Relaxed structures: P-3m1 SnSe2(0001) on P4/nmm BiOBr(001)

6 cells of SnSe2(0001) on 5 of BiOBr(001), with [11-20] along [100]; the film is strained by +2.4% and −1.5% in the plane and −0.2% along its normal. The learned potential PET-MAD placed the film on the substrate, for up to three pairs of terminations. DFT then relaxed up to 6 Å on each side of the interface, with the rest of the substrate held and the rest of the film rigid, and the same atoms of each slab alone.

The interface (30 Bi, 30 Br, 30 O, 48 Se and 24 Sn atoms), relaxed in r2SCAN+rVV10:
162
Lattice="3.9257 0 0 0 19.6285 0 0 0 60.48" pbc="T T F"
Br 1.959 0.004 6.78
Br 1.959 3.93 6.78
Br 1.959 7.856 6.78
Br 1.959 11.782 6.78
Br 1.959 15.707 6.78
Bi 3.92 1.962 8.373
Bi 3.92 5.888 8.373
Bi 3.92 9.813 8.373
Bi 3.92 13.739 8.373
Bi 3.92 17.665 8.373
O 3.923 0.003 9.614
O 1.96 1.964 9.614
O 3.923 3.929 9.614
O 1.96 5.89 9.614
O 3.923 7.854 9.614
O 1.96 9.815 9.614
O 3.923 11.78 9.614
O 1.96 13.741 9.614
O 3.923 15.706 9.614
O 1.96 17.667 9.614
Bi 1.96 0.003 10.86
Bi 1.96 3.929 10.86
Bi 1.96 7.854 10.86
Bi 1.96 11.78 10.86
Bi 1.96 15.706 10.86
Br 0 1.963 12.401
Br 0 5.889 12.401
Br 0 9.814 12.401
Br 0 13.74 12.401
Br 0 17.666 12.401
Br 1.963 0 14.954
Br 1.963 3.926 14.954
Br 1.963 7.851 14.954
Br 1.963 11.777 14.954
Br 1.963 15.703 14.954
Bi 0 1.963 16.502
Bi 0 5.889 16.502
Bi 0 9.814 16.502
Bi 0 13.74 16.502
Bi 0 17.666 16.502
O 0 0 17.75
O 1.963 1.963 17.75
O 0 3.926 17.75
O 1.963 5.889 17.75
O 0 7.851 17.75
O 1.963 9.814 17.75
O 0 11.777 17.75
O 1.963 13.74 17.75
O 0 15.703 17.75
O 1.963 17.666 17.75
Bi 1.963 0 18.999
Bi 1.963 3.926 18.999
Bi 1.963 7.851 18.999
Bi 1.963 11.777 18.999
Bi 1.963 15.703 18.999
Br 0 1.963 20.547
Br 0 5.889 20.547
Br 0 9.814 20.547
Br 0 13.74 20.547
Br 0 17.666 20.547
Br 1.963 0 23.1
Br 1.963 3.926 23.1
Br 1.963 7.851 23.1
Br 1.963 11.777 23.1
Br 1.963 15.703 23.1
Bi 3.924 1.955 24.646
Bi 3.925 5.884 24.641
Bi 3.924 9.817 24.643
Bi 3.925 13.745 24.646
Bi 3.924 17.663 24.649
O 1.964 1.958 25.885
O 3.923 3.923 25.885
O 1.958 5.886 25.883
O 3.925 7.851 25.886
O 1.966 9.816 25.883
O 0.001 11.778 25.887
O 1.96 13.741 25.884
O 3.922 15.702 25.889
O 1.962 17.663 25.886
O 0.001 19.625 25.888
Bi 1.964 3.923 27.123
Bi 1.962 7.851 27.12
Bi 1.959 11.778 27.125
Bi 1.967 15.702 27.132
Bi 1.956 19.626 27.131
Br 0.024 1.943 28.694
Br 3.889 5.877 28.689
Br 0.032 9.826 28.692
Br 3.903 13.757 28.697
Br 3.922 17.662 28.698
Se 2.914 15.926 31.931
Se 0.984 19.275 31.93
Se 2.916 2.938 32.05
Se 0.989 12.612 32.054
Se 0.99 6.164 32.16
Se 2.913 9.372 32.161
Sn 0.968 14.865 33.525
Sn 2.932 18.147 33.47
Sn 0.968 1.796 33.573
Sn 2.936 5.063 33.706
Sn 0.969 8.328 33.748
Sn 2.933 11.593 33.667
Se 2.937 0.67 35.102
Se 2.937 13.838 35.14
Se 0.964 17.079 35.05
Se 0.965 3.933 35.232
Se 2.939 7.236 35.308
Se 0.963 10.55 35.267
Se 2.931 2.894 38.238
Se 0.968 6.166 38.238
Se 2.931 9.437 38.238
Se 0.968 12.709 38.238
Se 2.931 15.98 38.238
Se 0.968 19.251 38.238
Sn 0.965 1.8 39.811
Sn 2.928 5.072 39.811
Sn 0.965 8.343 39.811
Sn 2.928 11.615 39.811
Sn 0.965 14.886 39.811
Sn 2.928 18.157 39.811
Se 2.929 0.703 41.381
Se 0.966 3.974 41.381
Se 2.929 7.246 41.381
Se 0.966 10.517 41.381
Se 2.929 13.789 41.381
Se 0.966 17.06 41.381
Se 2.931 2.894 44.446
Se 0.968 6.166 44.446
Se 2.931 9.437 44.446
Se 0.968 12.709 44.446
Se 2.931 15.98 44.446
Se 0.968 19.251 44.446
Sn 0.965 1.8 46.02
Sn 2.928 5.072 46.02
Sn 0.965 8.343 46.02
Sn 2.928 11.615 46.02
Sn 0.965 14.886 46.02
Sn 2.928 18.157 46.02
Se 2.929 0.703 47.589
Se 0.966 3.974 47.589
Se 2.929 7.246 47.589
Se 0.966 10.517 47.589
Se 2.929 13.789 47.589
Se 0.966 17.06 47.589
Se 2.933 2.888 50.612
Se 0.97 6.159 50.612
Se 2.933 9.431 50.612
Se 0.97 12.702 50.612
Se 2.933 15.973 50.612
Se 0.97 19.245 50.612
Sn 0.971 1.798 52.181
Sn 2.933 5.069 52.181
Sn 0.971 8.341 52.181
Sn 2.933 11.612 52.181
Sn 0.971 14.883 52.181
Sn 2.933 18.155 52.181
Se 2.933 0.705 53.743
Se 0.97 3.977 53.743
Se 2.933 7.248 53.743
Se 0.97 10.52 53.743
Se 2.933 13.791 53.743
Se 0.97 17.063 53.743

The strained slab of P-3m1 SnSe2(0001) alone (48 Se and 24 Sn atoms), relaxed in r2SCAN+rVV10:
72
Lattice="3.9257 0 0 0 19.6285 0 0 0 35.84" pbc="T T F"
Se 2.928 2.875 7.092
Se 0.965 6.147 7.093
Se 2.928 9.419 7.093
Se 0.965 12.69 7.092
Se 2.928 15.961 7.093
Se 0.965 19.232 7.092
Sn 0.967 1.782 8.655
Sn 2.929 5.053 8.655
Sn 0.967 8.324 8.655
Sn 2.929 11.596 8.655
Sn 0.967 14.867 8.655
Sn 2.929 18.139 8.655
Se 2.927 0.689 10.224
Se 0.964 3.961 10.224
Se 2.927 7.232 10.223
Se 0.964 10.504 10.223
Se 2.927 13.775 10.224
Se 0.964 17.047 10.224
Se 2.922 2.877 13.243
Se 0.959 6.148 13.243
Se 2.922 9.419 13.243
Se 0.959 12.691 13.243
Se 2.922 15.962 13.243
Se 0.959 19.234 13.243
Sn 0.956 1.783 14.817
Sn 2.919 5.054 14.817
Sn 0.956 8.325 14.817
Sn 2.919 11.597 14.817
Sn 0.956 14.868 14.817
Sn 2.919 18.14 14.817
Se 2.92 0.685 16.386
Se 0.957 3.957 16.386
Se 2.92 7.228 16.386
Se 0.957 10.5 16.386
Se 2.92 13.771 16.386
Se 0.957 17.043 16.386
Se 2.922 2.877 19.451
Se 0.959 6.148 19.451
Se 2.922 9.419 19.451
Se 0.959 12.691 19.451
Se 2.922 15.962 19.451
Se 0.959 19.234 19.451
Sn 0.956 1.783 21.025
Sn 2.919 5.054 21.025
Sn 0.956 8.325 21.025
Sn 2.919 11.597 21.025
Sn 0.956 14.868 21.025
Sn 2.919 18.14 21.025
Se 2.92 0.685 22.595
Se 0.957 3.957 22.595
Se 2.92 7.228 22.595
Se 0.957 10.5 22.595
Se 2.92 13.771 22.595
Se 0.957 17.043 22.595
Se 2.924 2.87 25.617
Se 0.961 6.142 25.617
Se 2.924 9.413 25.617
Se 0.961 12.684 25.617
Se 2.924 15.956 25.617
Se 0.961 19.227 25.617
Sn 0.962 1.78 27.186
Sn 2.925 5.051 27.186
Sn 0.962 8.323 27.186
Sn 2.925 11.594 27.186
Sn 0.962 14.866 27.186
Sn 2.925 18.137 27.186
Se 2.924 0.688 28.748
Se 0.961 3.959 28.748
Se 2.924 7.231 28.748
Se 0.961 10.502 28.748
Se 2.924 13.773 28.748
Se 0.961 17.045 28.748
